Relaxed crystal structures

La8SiTe4S3 (R-3m), relaxed in r2SCAN+rVV10:
{"group": "R-3m", "cell": {"a": 8.665, "c": 22.175}, "sites": [["La", "6c", 0, 0, 0.2622], ["La", "18h", 0.1666, 0.8334, 0.5946], ["Si", "3a", 0, 0, 0], ["Te", "3b", 0, 0, 0.5], ["Te", "9d", 0.5, 0, 0.5], ["S", "9e", 0.5, 0, 0]]}

La4Si2TeS (R-3m), relaxed in r2SCAN+rVV10:
{"group": "R-3m", "cell": {"a": 4.383, "c": 43.49}, "sites": [["La", "6c", 0, 0, 0.1182], ["La", "6c", 0, 0, 0.3728], ["Si", "6c", 0, 0, 0.2542], ["Te", "3b", 0, 0, 0.5], ["S", "3a", 0, 0, 0]]}

Ba8Sb2Te2S3 (C2/m), relaxed in r2SCAN+rVV10:
{"group": "C2/m", "cell": {"a": 16.462, "b": 9.282, "c": 9.736, "beta": 124.91}, "sites": [["Ba", "4i", 0.2499, 0, 0.2329], ["Ba", "4i", 0.7429, 0, 0.2277], ["Ba", "8j", 0.9945, 0.259, 0.2355], ["Te", "2a", 0, 0, 0], ["S", "2b", 0, 0.5, 0], ["S", "4e", 0.25, 0.25, 0], ["Te", "2c", 0, 0, 0.5], ["Sb", "4f", 0.25, 0.25, 0.5]]}

La3Te3S (R3c), relaxed in r2SCAN+rVV10:
{"group": "R3c", "cell": {"a": 13.522, "c": 7.993}, "sites": [["La", "18b", 0.8498, 0.0406, 0.4167], ["S", "6a", 0, 0, 0.1542], ["Te", "18b", 0.7153, 0.7851, 0.2821]]}

K7AsTeS (P63mc), relaxed in r2SCAN+rVV10:
{"group": "P6_3mc", "cell": {"a": 5.581, "c": 28.231}, "sites": [["As", "2a", 0, 0, 0], ["Te", "2b", "1/3", "2/3", 0.1787], ["S", "2b", "1/3", "2/3", 0.8344], ["K", "2b", "1/3", "2/3", 0.5012], ["K", "2b", "1/3", "2/3", 0.0581], ["K", "2a", 0, 0, 0.1299], ["K", "2b", "1/3", "2/3", 0.7231], ["K", "2b", "1/3", "2/3", 0.3031], ["K", "2a", 0, 0, 0.3723], ["K", "2b", "1/3", "2/3", 0.942]]}

Al15GeTe8S16 (Cm), relaxed in r2SCAN+rVV10:
{"group": "Cm", "cell": {"a": 14.229, "b": 14.116, "c": 10.078, "beta": 90}, "sites": [["Ge", "2a", 0.1354, 0, 0.0121], ["Al", "2a", 0.8533, 0, 0.0042], ["Al", "2a", 0.6387, 0, 0.0005], ["Al", "2a", 0.3605, 0, -0.0005], ["Al", "4b", 0.3913, 0.2509, 0.5009], ["Al", "4b", 0.1089, 0.249, 0.4997], ["Al", "4b", 0.2524, 0.1418, 0.2495], ["Al", "4b", 0.7498, 0.1409, 0.2494], ["Al", "4b", 0.0017, 0.1084, 0.7518], ["Al", "4b", 0.5006, 0.1091, 0.75], ["S", "2a", 0.1225, 0, 0.7748], ["S", "2a", 0.8822, 0, 0.7816], ["S", "2a", 0.6198, 0, 0.7763], ["S", "2a", 0.3811, 0, 0.7757], ["S", "4b", 0.3704, 0.2514, 0.2771], ["S", "4b", 0.1309, 0.2487, 0.2762], ["S", "4b", 0.2554, 0.122, 0.0253], ["S", "4b", 0.7456, 0.1212, 0.0254], ["S", "4b", 0, 0.1291, 0.5281], ["S", "4b", 0.5001, 0.1308, 0.5264], ["Te", "2a", 0.9786, 0, 0.1839], ["Te", "2a", 0.4995, 0, 0.161], ["Te", "4b", 0.2498, 0.2502, 0.659], ["Te", "2a", 0.2486, 0, 0.4081], ["Te", "2a", 0.7468, 0, 0.4109], ["Te", "4b", -0.0001, 0.2498, 0.9112]]}

LiAl16Te8S16 (Cm), relaxed in r2SCAN:
{"group": "Cm", "cell": {"a": 14.5, "b": 14.203, "c": 10.105, "beta": 89.65}, "sites": [["Li", "2a", 0.0555, 0, 0.4042], ["Al", "2a", 0.1539, 0, 0.0059], ["Al", "2a", 0.8464, 0, 0.0273], ["Al", "2a", 0.6361, 0, -0.0019], ["Al", "2a", 0.3638, 0, 0.0008], ["Al", "4b", 0.3898, 0.2523, 0.4995], ["Al", "4b", 0.1101, 0.2524, 0.5022], ["Al", "4b", 0.2533, 0.1443, 0.2479], ["Al", "4b", 0.7491, 0.136, 0.246], ["Al", "4b", 0, 0.1066, 0.7675], ["Al", "4b", 0.499, 0.1087, 0.7497], ["S", "2a", 0.1199, 0, 0.7834], ["S", "2a", 0.8832, 0, 0.7981], ["S", "2a", 0.6159, 0, 0.7741], ["S", "2a", 0.382, 0, 0.7766], ["S", "4b", 0.3684, 0.256, 0.2767], ["S", "4b", 0.1337, 0.2486, 0.28], ["S", "4b", 0.2597, 0.1213, 0.0254], ["S", "4b", 0.7373, 0.1225, 0.0228], ["S", "4b", 0.0016, 0.1325, 0.5402], ["S", "4b", 0.4978, 0.1332, 0.5264], ["Te", "2a", 0.0086, 0, 0.147], ["Te", "2a", 0.4992, 0, 0.1602], ["Te", "4b", 0.25, 0.251, 0.6574], ["Te", "2a", 0.2536, 0, 0.4069], ["Te", "2a", 0.7397, 0, 0.4135], ["Te", "4b", 0.0003, 0.2532, 0.913]]}

Al15VTe8S16 (Pc), relaxed in r2SCAN+rVV10:
{"group": "Pc", "cell": {"a": 14.197, "b": 20.006, "c": 7.109, "beta": 89.48}, "sites": [["V", "2a", 0.9282, 0.0075, 0.1548], ["Al", "2a", 0.4291, 0.0081, 0.1419], ["Al", "2a", 0.1802, 0.2586, 0.6399], ["Al", "2a", 0.6793, 0.2583, 0.6431], ["Al", "2a", 0.8203, 0.1182, 0.3606], ["Al", "2a", 0.3201, 0.1172, 0.3589], ["Al", "2a", 0.0709, 0.3671, 0.8584], ["Al", "2a", 0.5707, 0.3672, 0.8593], ["Al", "2a", 0.0701, 0.1353, 0.3569], ["Al", "2a", 0.5702, 0.1334, 0.3597], ["Al", "2a", 0.321, 0.3835, 0.8587], ["Al", "2a", 0.8208, 0.3832, 0.8592], ["Al", "2a", 0.1804, 0.2427, 0.1398], ["Al", "2a", 0.6789, 0.2425, 0.1426], ["Al", "2a", 0.4298, 0.492, 0.6413], ["Al", "2a", 0.9295, 0.492, 0.6414], ["S", "2a", 0.8254, 0.0043, 0.4072], ["S", "2a", 0.3277, 0.0026, 0.3975], ["S", "2a", 0.0789, 0.2526, 0.8954], ["S", "2a", 0.5777, 0.2528, 0.8979], ["S", "2a", 0.9472, 0.1242, 0.157], ["S", "2a", 0.4481, 0.1226, 0.1567], ["S", "2a", 0.1988, 0.3732, 0.6563], ["S", "2a", 0.6985, 0.3728, 0.6568], ["S", "2a", 0.698, 0.1282, 0.1576], ["S", "2a", 0.1983, 0.1282, 0.1551], ["S", "2a", 0.9485, 0.3775, 0.6564], ["S", "2a", 0.4488, 0.3776, 0.6562], ["S", "2a", 0.0791, 0.2496, 0.3948], ["S", "2a", 0.5779, 0.2479, 0.3986], ["S", "2a", 0.3285, 0.4979, 0.8967], ["S", "2a", 0.8283, 0.4977, 0.8969], ["Te", "2a", 0.0826, 0.0636, 0.6535], ["Te", "2a", 0.5798, 0.0624, 0.6597], ["Te", "2a", 0.3309, 0.313, 0.1588], ["Te", "2a", 0.8297, 0.3127, 0.1598], ["Te", "2a", 0.3311, 0.1885, 0.6577], ["Te", "2a", 0.83, 0.188, 0.6628], ["Te", "2a", 0.5804, 0.4376, 0.1598], ["Te", "2a", 0.08, 0.4375, 0.1591]]}

Al19VTe10S20 (P1), relaxed in r2SCAN+rVV10:
{"group": "P1", "cell": {"a": 7.098, "b": 25.529, "c": 7.112, "alpha": 81.66, "beta": 89.38, "gamma": 81.91}, "sites": [["V", "1a", 0.8562, 0.0078, 0.1387], ["Al", "1a", 0.2559, 0.2072, 0.5425], ["Al", "1a", 0.6557, 0.4068, 0.9392], ["Al", "1a", 0.0558, 0.6064, 0.3364], ["Al", "1a", 0.4564, 0.8059, 0.7336], ["Al", "1a", 0.5926, 0.0943, 0.3165], ["Al", "1a", 0.9943, 0.2942, 0.7145], ["Al", "1a", 0.3945, 0.4938, 0.1121], ["Al", "1a", 0.7946, 0.6933, 0.5094], ["Al", "1a", 0.1952, 0.8927, 0.9058], ["Al", "1a", 0.0851, 0.108, 0.31], ["Al", "1a", 0.488, 0.3071, 0.7084], ["Al", "1a", 0.8881, 0.5067, 0.1055], ["Al", "1a", 0.288, 0.7063, 0.5028], ["Al", "1a", 0.6875, 0.9058, 0.9024], ["Al", "1a", 0.261, 0.1945, 0.0486], ["Al", "1a", 0.6619, 0.394, 0.4457], ["Al", "1a", 0.0621, 0.5936, 0.843], ["Al", "1a", 0.4626, 0.7932, 0.2404], ["Al", "1a", 0.8598, 0.9935, 0.6443], ["S", "1a", 0.6509, 0.0027, 0.3979], ["S", "1a", 0.0548, 0.2027, 0.8], ["S", "1a", 0.4554, 0.4022, 0.1973], ["S", "1a", 0.8556, 0.6017, 0.5946], ["S", "1a", 0.2562, 0.8012, 0.9918], ["S", "1a", 0.8445, 0.1008, 0.1109], ["S", "1a", 0.2482, 0.2988, 0.5102], ["S", "1a", 0.6481, 0.4984, 0.9073], ["S", "1a", 0.0481, 0.6979, 0.3045], ["S", "1a", 0.4491, 0.8973, 0.7017], ["S", "1a", 0.3434, 0.103, 0.1102], ["S", "1a", 0.7459, 0.3025, 0.5081], ["S", "1a", 0.1462, 0.502, 0.9054], ["S", "1a", 0.5462, 0.7016, 0.3028], ["S", "1a", 0.9451, 0.9018, 0.7007], ["S", "1a", 0.0569, 0.1994, 0.3026], ["S", "1a", 0.4572, 0.3986, 0.6993], ["S", "1a", 0.8574, 0.5982, 0.0965], ["S", "1a", 0.2576, 0.7978, 0.4937], ["S", "1a", 0.656, 0.9969, 0.8964], ["Te", "1a", 0.1329, 0.0497, 0.6365], ["Te", "1a", 0.5345, 0.2506, 0.0376], ["Te", "1a", 0.9348, 0.4503, 0.4349], ["Te", "1a", 0.3349, 0.6499, 0.8322], ["Te", "1a", 0.7371, 0.849, 0.2307], ["Te", "1a", 0.5835, 0.15, 0.5906], ["Te", "1a", 0.9848, 0.3505, 0.9863], ["Te", "1a", 0.385, 0.55, 0.3837], ["Te", "1a", 0.7854, 0.7495, 0.7811], ["Te", "1a", 0.1888, 0.9484, 0.1788]]}

Al23VTe12S24 (P1), relaxed in r2SCAN:
{"group": "P1", "cell": {"a": 10.072, "b": 15.957, "c": 10.197, "alpha": 71.2, "beta": 90.16, "gamma": 90.19}, "sites": [["V", "1a", 0.8572, 0.0127, 0.994], ["Al", "1a", 0.859, 0.3443, 0.3292], ["Al", "1a", 0.8588, 0.6774, 0.6597], ["Al", "1a", 0.3592, 0.0111, 0.4943], ["Al", "1a", 0.3575, 0.3447, 0.8277], ["Al", "1a", 0.3606, 0.6769, 0.1614], ["Al", "1a", 0.6389, 0.1572, 0.9229], ["Al", "1a", 0.6421, 0.4889, 0.2552], ["Al", "1a", 0.642, 0.8225, 0.5882], ["Al", "1a", 0.141, 0.1553, 0.4222], ["Al", "1a", 0.141, 0.4894, 0.7554], ["Al", "1a", 0.1439, 0.8207, 0.0868], ["Al", "1a", 0.8894, 0.1793, 0.1612], ["Al", "1a", 0.8912, 0.5111, 0.4944], ["Al", "1a", 0.8935, 0.8432, 0.8262], ["Al", "1a", 0.3904, 0.178, 0.6611], ["Al", "1a", 0.3918, 0.5109, 0.9944], ["Al", "1a", 0.3908, 0.8443, 0.3275], ["Al", "1a", 0.1084, 0.3229, 0.089], ["Al", "1a", 0.1092, 0.6557, 0.4213], ["Al", "1a", 0.1103, 0.9878, 0.7545], ["Al", "1a", 0.6077, 0.323, 0.5888], ["Al", "1a", 0.6097, 0.6556, 0.9215], ["Al", "1a", 0.6067, 0.99, 0.2552], ["S", "1a", 0.6262, 0.0055, 0.0262], ["S", "1a", 0.6311, 0.3372, 0.3601], ["S", "1a", 0.631, 0.6706, 0.6923], ["S", "1a", 0.1318, 0.0033, 0.5252], ["S", "1a", 0.1298, 0.3376, 0.8599], ["S", "1a", 0.1328, 0.6691, 0.1928], ["S", "1a", 0.8663, 0.1667, 0.9461], ["S", "1a", 0.8698, 0.4961, 0.2805], ["S", "1a", 0.87, 0.829, 0.6116], ["S", "1a", 0.3688, 0.163, 0.4468], ["S", "1a", 0.3687, 0.4965, 0.78], ["S", "1a", 0.3711, 0.8288, 0.1132], ["S", "1a", 0.6179, 0.1714, 0.6937], ["S", "1a", 0.6196, 0.5038, 0.0261], ["S", "1a", 0.6186, 0.8381, 0.359], ["S", "1a", 0.1173, 0.1711, 0.1929], ["S", "1a", 0.1188, 0.5039, 0.5265], ["S", "1a", 0.1216, 0.8358, 0.8576], ["S", "1a", 0.3799, 0.3298, 0.6136], ["S", "1a", 0.3821, 0.6627, 0.9468], ["S", "1a", 0.3792, 0.9961, 0.2802], ["S", "1a", 0.8809, 0.3309, 0.1143], ["S", "1a", 0.8814, 0.663, 0.4454], ["S", "1a", 0.8839, 0.9941, 0.7786], ["Te", "1a", 0.75, 0.0831, 0.3646], ["Te", "1a", 0.7497, 0.4171, 0.6977], ["Te", "1a", 0.7517, 0.7499, 0.03], ["Te", "1a", 0.2495, 0.0827, 0.8642], ["Te", "1a", 0.2508, 0.4167, 0.1979], ["Te", "1a", 0.2514, 0.7489, 0.5314], ["Te", "1a", 0.4978, 0.2509, 0.0321], ["Te", "1a", 0.5019, 0.5828, 0.3647], ["Te", "1a", 0.5021, 0.9171, 0.6968], ["Te", "1a", -0.0002, 0.2487, 0.532], ["Te", "1a", -0.0001, 0.5834, 0.8636], ["Te", "1a", 0.0037, 0.914, 0.1967]]}

Al23VTe12S24 (P1), relaxed in r2SCAN:
{"group": "P1", "cell": {"a": 14.313, "b": 15.962, "c": 7.172, "alpha": 76.64, "beta": 89.28, "gamma": 76.86}, "sites": [["V", "1a", 0.9265, 0.013, 0.1368], ["Al", "1a", 0.0941, 0.3449, 0.4706], ["Al", "1a", 0.261, 0.6774, 0.8003], ["Al", "1a", 0.4265, 0.011, 0.1355], ["Al", "1a", 0.5929, 0.3443, 0.4705], ["Al", "1a", 0.7595, 0.6771, 0.8022], ["Al", "1a", 0.7811, 0.157, 0.2837], ["Al", "1a", 0.9485, 0.4893, 0.6142], ["Al", "1a", 0.1156, 0.8212, 0.9429], ["Al", "1a", 0.2817, 0.1558, 0.2816], ["Al", "1a", 0.4485, 0.4892, 0.6138], ["Al", "1a", 0.6153, 0.8224, 0.9467], ["Al", "1a", 0.0255, 0.1795, 0.2724], ["Al", "1a", 0.1933, 0.5114, 0.6032], ["Al", "1a", 0.3595, 0.8443, 0.9361], ["Al", "1a", 0.5259, 0.1779, 0.2706], ["Al", "1a", 0.6929, 0.5108, 0.6031], ["Al", "1a", 0.86, 0.8431, 0.9344], ["Al", "1a", 0.0989, 0.3233, 0.9815], ["Al", "1a", 0.2657, 0.6558, 0.3114], ["Al", "1a", 0.432, 0.9891, 0.6469], ["Al", "1a", 0.5982, 0.3229, 0.981], ["Al", "1a", 0.7654, 0.6556, 0.3132], ["Al", "1a", 0.9314, 0.9889, 0.6467], ["S", "1a", 0.8264, 0.0052, 0.3979], ["S", "1a", 0.9958, 0.3376, 0.73], ["S", "1a", 0.1628, 0.6696, 0.0597], ["S", "1a", 0.3286, 0.0039, 0.3955], ["S", "1a", 0.4948, 0.3375, 0.7299], ["S", "1a", 0.6618, 0.6704, 0.0622], ["S", "1a", 0.9065, 0.167, 0.0799], ["S", "1a", 0.075, 0.4967, 0.4115], ["S", "1a", 0.2423, 0.8291, 0.7415], ["S", "1a", 0.4079, 0.1629, 0.0781], ["S", "1a", 0.5748, 0.496, 0.4108], ["S", "1a", 0.7413, 0.8287, 0.7427], ["S", "1a", 0.6558, 0.1713, 0.0756], ["S", "1a", 0.8229, 0.5038, 0.4076], ["S", "1a", 0.9894, 0.8368, 0.7367], ["S", "1a", 0.1553, 0.1714, 0.076], ["S", "1a", 0.3229, 0.504, 0.407], ["S", "1a", 0.4894, 0.8374, 0.7402], ["S", "1a", 0.9976, 0.3311, 0.2342], ["S", "1a", 0.1643, 0.6631, 0.5641], ["S", "1a", 0.3303, 0.996, 0.8994], ["S", "1a", 0.4968, 0.3297, 0.2339], ["S", "1a", 0.6637, 0.6625, 0.5653], ["S", "1a", 0.8308, 0.994, 0.898], ["Te", "1a", 0.0571, 0.0827, 0.6152], ["Te", "1a", 0.2245, 0.417, 0.9479], ["Te", "1a", 0.3918, 0.749, 0.2796], ["Te", "1a", 0.5572, 0.0833, 0.615], ["Te", "1a", 0.7236, 0.4169, 0.9482], ["Te", "1a", 0.8909, 0.7496, 0.2798], ["Te", "1a", 0.266, 0.2495, 0.532], ["Te", "1a", 0.4331, 0.583, 0.8634], ["Te", "1a", 0.5992, 0.9168, 0.1958], ["Te", "1a", 0.7651, 0.2501, 0.5353], ["Te", "1a", 0.9321, 0.5832, 0.864], ["Te", "1a", 0.101, 0.914, 0.1939]]}

Al31VTe18S30 (P1), relaxed in r2SCAN:
{"group": "P1", "cell": {"a": 10.129, "b": 20.265, "c": 10.276, "alpha": 89.96, "beta": 90, "gamma": 90.07}, "sites": [["V", "1a", 0.8525, 0.015, 0.017], ["Al", "1a", 0.8601, 0.2605, 0.5025], ["Al", "1a", 0.8578, 0.508, -0.0006], ["Al", "1a", 0.8594, 0.7534, 0.5006], ["Al", "1a", 0.3623, 0.009, 0.4985], ["Al", "1a", 0.3558, 0.2609, -0.0014], ["Al", "1a", 0.3592, 0.5075, 0.5], ["Al", "1a", 0.3572, 0.7573, -0.0019], ["Al", "1a", 0.6394, 0.124, -0.0005], ["Al", "1a", 0.6424, 0.3682, 0.4988], ["Al", "1a", 0.6404, 0.6155, 0.0007], ["Al", "1a", 0.6455, 0.8628, 0.506], ["Al", "1a", 0.1434, 0.1171, 0.498], ["Al", "1a", 0.1401, 0.3685, 0.0006], ["Al", "1a", 0.143, 0.6152, 0.4987], ["Al", "1a", 0.1393, 0.8645, -0.0048], ["Al", "1a", 0.8886, 0.1397, 0.2507], ["Al", "1a", 0.8899, 0.3849, 0.7508], ["Al", "1a", 0.8942, 0.6298, 0.2494], ["Al", "1a", 0.8938, 0.8776, 0.7479], ["Al", "1a", 0.3906, 0.1362, 0.7482], ["Al", "1a", 0.3921, 0.3839, 0.2493], ["Al", "1a", 0.3908, 0.6316, 0.7502], ["Al", "1a", 0.381, 0.8835, 0.2434], ["Al", "1a", 0.1095, 0.2443, 0.2513], ["Al", "1a", 0.108, 0.492, 0.7495], ["Al", "1a", 0.109, 0.7395, 0.2481], ["Al", "1a", 0.117, 0.9914, 0.7456], ["Al", "1a", 0.6041, 0.2468, 0.7488], ["Al", "1a", 0.6092, 0.4916, 0.2501], ["Al", "1a", 0.6103, 0.7376, 0.7515], ["Al", "1a", 0.6025, 0.9983, 0.244], ["S", "1a", 0.621, 0.0115, 0.0258], ["S", "1a", 0.6325, 0.2552, 0.529], ["S", "1a", 0.6312, 0.5023, 0.0298], ["S", "1a", 0.6328, 0.7492, 0.5325], ["S", "1a", 0.1372, 0.0033, 0.5249], ["S", "1a", 0.1297, 0.2553, 0.0304], ["S", "1a", 0.1326, 0.502, 0.5289], ["S", "1a", 0.1305, 0.7511, 0.0272], ["S", "1a", 0.8657, 0.1305, 0.0314], ["S", "1a", 0.8689, 0.3737, 0.5306], ["S", "1a", 0.8676, 0.6209, 0.0293], ["S", "1a", 0.8732, 0.8659, 0.5291], ["S", "1a", 0.3704, 0.1228, 0.5276], ["S", "1a", 0.3668, 0.374, 0.0288], ["S", "1a", 0.3694, 0.6207, 0.5295], ["S", "1a", 0.3639, 0.8712, 0.0227], ["S", "1a", 0.6166, 0.1344, 0.7792], ["S", "1a", 0.6188, 0.3785, 0.2785], ["S", "1a", 0.6172, 0.6247, 0.7803], ["S", "1a", 0.1155, 0.1308, 0.2786], ["S", "1a", 0.1164, 0.3788, 0.7802], ["S", "1a", 0.1211, 0.626, 0.278], ["S", "1a", 0.1203, 0.8773, 0.7758], ["S", "1a", 0.3771, 0.2497, 0.7778], ["S", "1a", 0.3826, 0.4971, 0.2796], ["S", "1a", 0.3833, 0.745, 0.7785], ["S", "1a", 0.3775, 0.9973, 0.2784], ["S", "1a", 0.8832, 0.2522, 0.2821], ["S", "1a", 0.8813, 0.4979, 0.779], ["S", "1a", 0.8829, 0.7424, 0.2801], ["Te", "1a", 0.8606, 0.0061, 0.7607], ["Te", "1a", 0.6386, 0.8697, 0.2536], ["Te", "1a", 0.7483, 0.0663, 0.3992], ["Te", "1a", 0.747, 0.3153, 0.9046], ["Te", "1a", 0.7513, 0.561, 0.4047], ["Te", "1a", 0.7547, 0.8067, 0.9036], ["Te", "1a", 0.2558, 0.0626, 0.9014], ["Te", "1a", 0.2521, 0.3138, 0.4051], ["Te", "1a", 0.2491, 0.5617, 0.9045], ["Te", "1a", 0.2465, 0.8116, 0.4015], ["Te", "1a", 0.4966, 0.1922, 0.1553], ["Te", "1a", 0.5008, 0.4375, 0.6541], ["Te", "1a", 0.4972, 0.686, 0.1526], ["Te", "1a", 0.5005, 0.9364, 0.6524], ["Te", "1a", 0.003, 0.1885, 0.6526], ["Te", "1a", -0.0011, 0.4384, 0.1548], ["Te", "1a", 0.002, 0.684, 0.6547], ["Te", "1a", 0.0055, 0.9361, 0.1518]]}

Al23VTe13S23 (P1), relaxed in r2SCAN:
{"group": "P1", "cell": {"a": 10.111, "b": 15.992, "c": 10.269, "alpha": 71.52, "beta": 89.75, "gamma": 90.04}, "sites": [["V", "1a", 0.8559, 0.0161, 0.9904], ["Al", "1a", 0.8586, 0.3446, 0.3285], ["Al", "1a", 0.8605, 0.6755, 0.6664], ["Al", "1a", 0.3589, 0.011, 0.4945], ["Al", "1a", 0.3579, 0.3454, 0.8268], ["Al", "1a", 0.3564, 0.677, 0.1611], ["Al", "1a", 0.6409, 0.1619, 0.9163], ["Al", "1a", 0.6411, 0.4887, 0.257], ["Al", "1a", 0.6442, 0.8201, 0.5985], ["Al", "1a", 0.1406, 0.1553, 0.4212], ["Al", "1a", 0.1424, 0.4891, 0.7562], ["Al", "1a", 0.1387, 0.8197, 0.0854], ["Al", "1a", 0.8895, 0.182, 0.1579], ["Al", "1a", 0.8929, 0.5082, 0.498], ["Al", "1a", 0.8945, 0.8429, 0.8293], ["Al", "1a", 0.3906, 0.1784, 0.6596], ["Al", "1a", 0.3927, 0.5101, 0.9954], ["Al", "1a", 0.381, 0.8451, 0.3219], ["Al", "1a", 0.1096, 0.3233, 0.089], ["Al", "1a", 0.1086, 0.6539, 0.4229], ["Al", "1a", 0.1102, 0.9876, 0.7541], ["Al", "1a", 0.6069, 0.3236, 0.5869], ["Al", "1a", 0.6104, 0.6536, 0.9271], ["Al", "1a", 0.6048, 0.9971, 0.2453], ["S", "1a", 0.6247, 0.0118, 0.0178], ["S", "1a", 0.631, 0.3377, 0.3599], ["S", "1a", 0.6336, 0.6683, 0.7009], ["S", "1a", 0.132, 0.0037, 0.5257], ["S", "1a", 0.1313, 0.3379, 0.861], ["S", "1a", 0.1294, 0.6686, 0.1945], ["S", "1a", 0.8674, 0.1695, 0.9434], ["S", "1a", 0.8683, 0.4958, 0.2839], ["S", "1a", 0.8718, 0.8267, 0.619], ["S", "1a", 0.3678, 0.1628, 0.447], ["S", "1a", 0.3693, 0.4965, 0.7814], ["S", "1a", 0.3633, 0.829, 0.1093], ["S", "1a", 0.6179, 0.173, 0.6902], ["S", "1a", 0.6196, 0.5028, 0.0297], ["S", "1a", 0.1164, 0.1719, 0.1927], ["S", "1a", 0.1201, 0.5025, 0.5287], ["S", "1a", 0.1208, 0.8356, 0.8576], ["S", "1a", 0.3799, 0.3298, 0.614], ["S", "1a", 0.383, 0.6615, 0.9491], ["S", "1a", 0.3781, 0.9965, 0.2811], ["S", "1a", 0.8828, 0.3329, 0.1138], ["S", "1a", 0.8828, 0.6588, 0.4541], ["S", "1a", 0.8844, 0.9938, 0.7792], ["Te", "1a", 0.6383, 0.8255, 0.343], ["Te", "1a", 0.7469, 0.0884, 0.3575], ["Te", "1a", 0.748, 0.4161, 0.6973], ["Te", "1a", 0.7526, 0.7492, 0.0308], ["Te", "1a", 0.2492, 0.0835, 0.8608], ["Te", "1a", 0.2514, 0.4165, 0.1972], ["Te", "1a", 0.245, 0.7507, 0.528], ["Te", "1a", 0.4982, 0.2532, 0.0282], ["Te", "1a", 0.4966, 0.5826, 0.3626], ["Te", "1a", 0.4999, 0.9182, 0.6968], ["Te", "1a", 0.9986, 0.2495, 0.529], ["Te", "1a", 1.0017, 0.5821, 0.8663], ["Te", "1a", 0.002, 0.9173, 0.1903]]}

Al23VTe14S22 (P1), relaxed in r2SCAN+rVV10:
{"group": "P1", "cell": {"a": 10.077, "b": 15.963, "c": 10.206, "alpha": 71.33, "beta": 89.99, "gamma": 90.11}, "sites": [["V", "1a", 0.8527, 0.0186, 0.0083], ["Al", "1a", 0.8593, 0.3454, 0.3288], ["Al", "1a", 0.8591, 0.6727, 0.6646], ["Al", "1a", 0.3619, 0.0118, 0.493], ["Al", "1a", 0.357, 0.3459, 0.8263], ["Al", "1a", 0.3576, 0.6772, 0.1599], ["Al", "1a", 0.6399, 0.1642, 0.917], ["Al", "1a", 0.6416, 0.4893, 0.2549], ["Al", "1a", 0.6452, 0.8187, 0.597], ["Al", "1a", 0.1428, 0.1555, 0.4205], ["Al", "1a", 0.1416, 0.4891, 0.7553], ["Al", "1a", 0.1391, 0.8198, 0.0861], ["Al", "1a", 0.8888, 0.1847, 0.1578], ["Al", "1a", 0.893, 0.5086, 0.4961], ["Al", "1a", 0.8941, 0.8372, 0.8298], ["Al", "1a", 0.3903, 0.1807, 0.6582], ["Al", "1a", 0.3913, 0.5102, 0.995], ["Al", "1a", 0.3804, 0.8452, 0.3218], ["Al", "1a", 0.1095, 0.3245, 0.0888], ["Al", "1a", 0.1093, 0.654, 0.4219], ["Al", "1a", 0.1171, 0.9885, 0.7526], ["Al", "1a", 0.6048, 0.3275, 0.5854], ["Al", "1a", 0.6102, 0.6519, 0.9255], ["Al", "1a", 0.6016, 0.9979, 0.245], ["S", "1a", 0.6203, 0.0136, 0.0174], ["S", "1a", 0.6309, 0.338, 0.359], ["S", "1a", 0.6316, 0.6666, 0.6979], ["S", "1a", 0.1359, 0.0033, 0.523], ["S", "1a", 0.13, 0.3376, 0.8601], ["S", "1a", 0.13, 0.668, 0.1927], ["S", "1a", 0.8672, 0.173, 0.943], ["S", "1a", 0.8695, 0.4967, 0.2808], ["S", "1a", 0.8739, 0.8232, 0.6166], ["S", "1a", 0.3707, 0.1641, 0.4447], ["S", "1a", 0.369, 0.4973, 0.7794], ["S", "1a", 0.3647, 0.8296, 0.1076], ["S", "1a", 0.6173, 0.1771, 0.6891], ["S", "1a", 0.6188, 0.5008, 0.0277], ["S", "1a", 0.1164, 0.1726, 0.1912], ["S", "1a", 0.1207, 0.5021, 0.5269], ["S", "1a", 0.1214, 0.8359, 0.8572], ["S", "1a", 0.377, 0.3325, 0.6108], ["S", "1a", 0.3824, 0.6619, 0.9466], ["S", "1a", 0.3757, 0.9974, 0.2787], ["S", "1a", 0.8821, 0.3352, 0.1124], ["S", "1a", 0.8823, 0.6591, 0.4497], ["Te", "1a", 0.8598, 0.0089, 0.7556], ["Te", "1a", 0.6389, 0.8262, 0.3397], ["Te", "1a", 0.748, 0.0879, 0.3579], ["Te", "1a", 0.7484, 0.4179, 0.6987], ["Te", "1a", 0.7546, 0.7434, 0.0351], ["Te", "1a", 0.2555, 0.0834, 0.8636], ["Te", "1a", 0.2512, 0.4169, 0.1999], ["Te", "1a", 0.2472, 0.7491, 0.5309], ["Te", "1a", 0.4976, 0.2545, 0.0312], ["Te", "1a", 0.498, 0.5823, 0.3639], ["Te", "1a", 0.5, 0.9159, 0.6981], ["Te", "1a", 0.0023, 0.2506, 0.5299], ["Te", "1a", 0.0011, 0.5809, 0.8681], ["Te", "1a", 0.0063, 0.9145, 0.199]]}
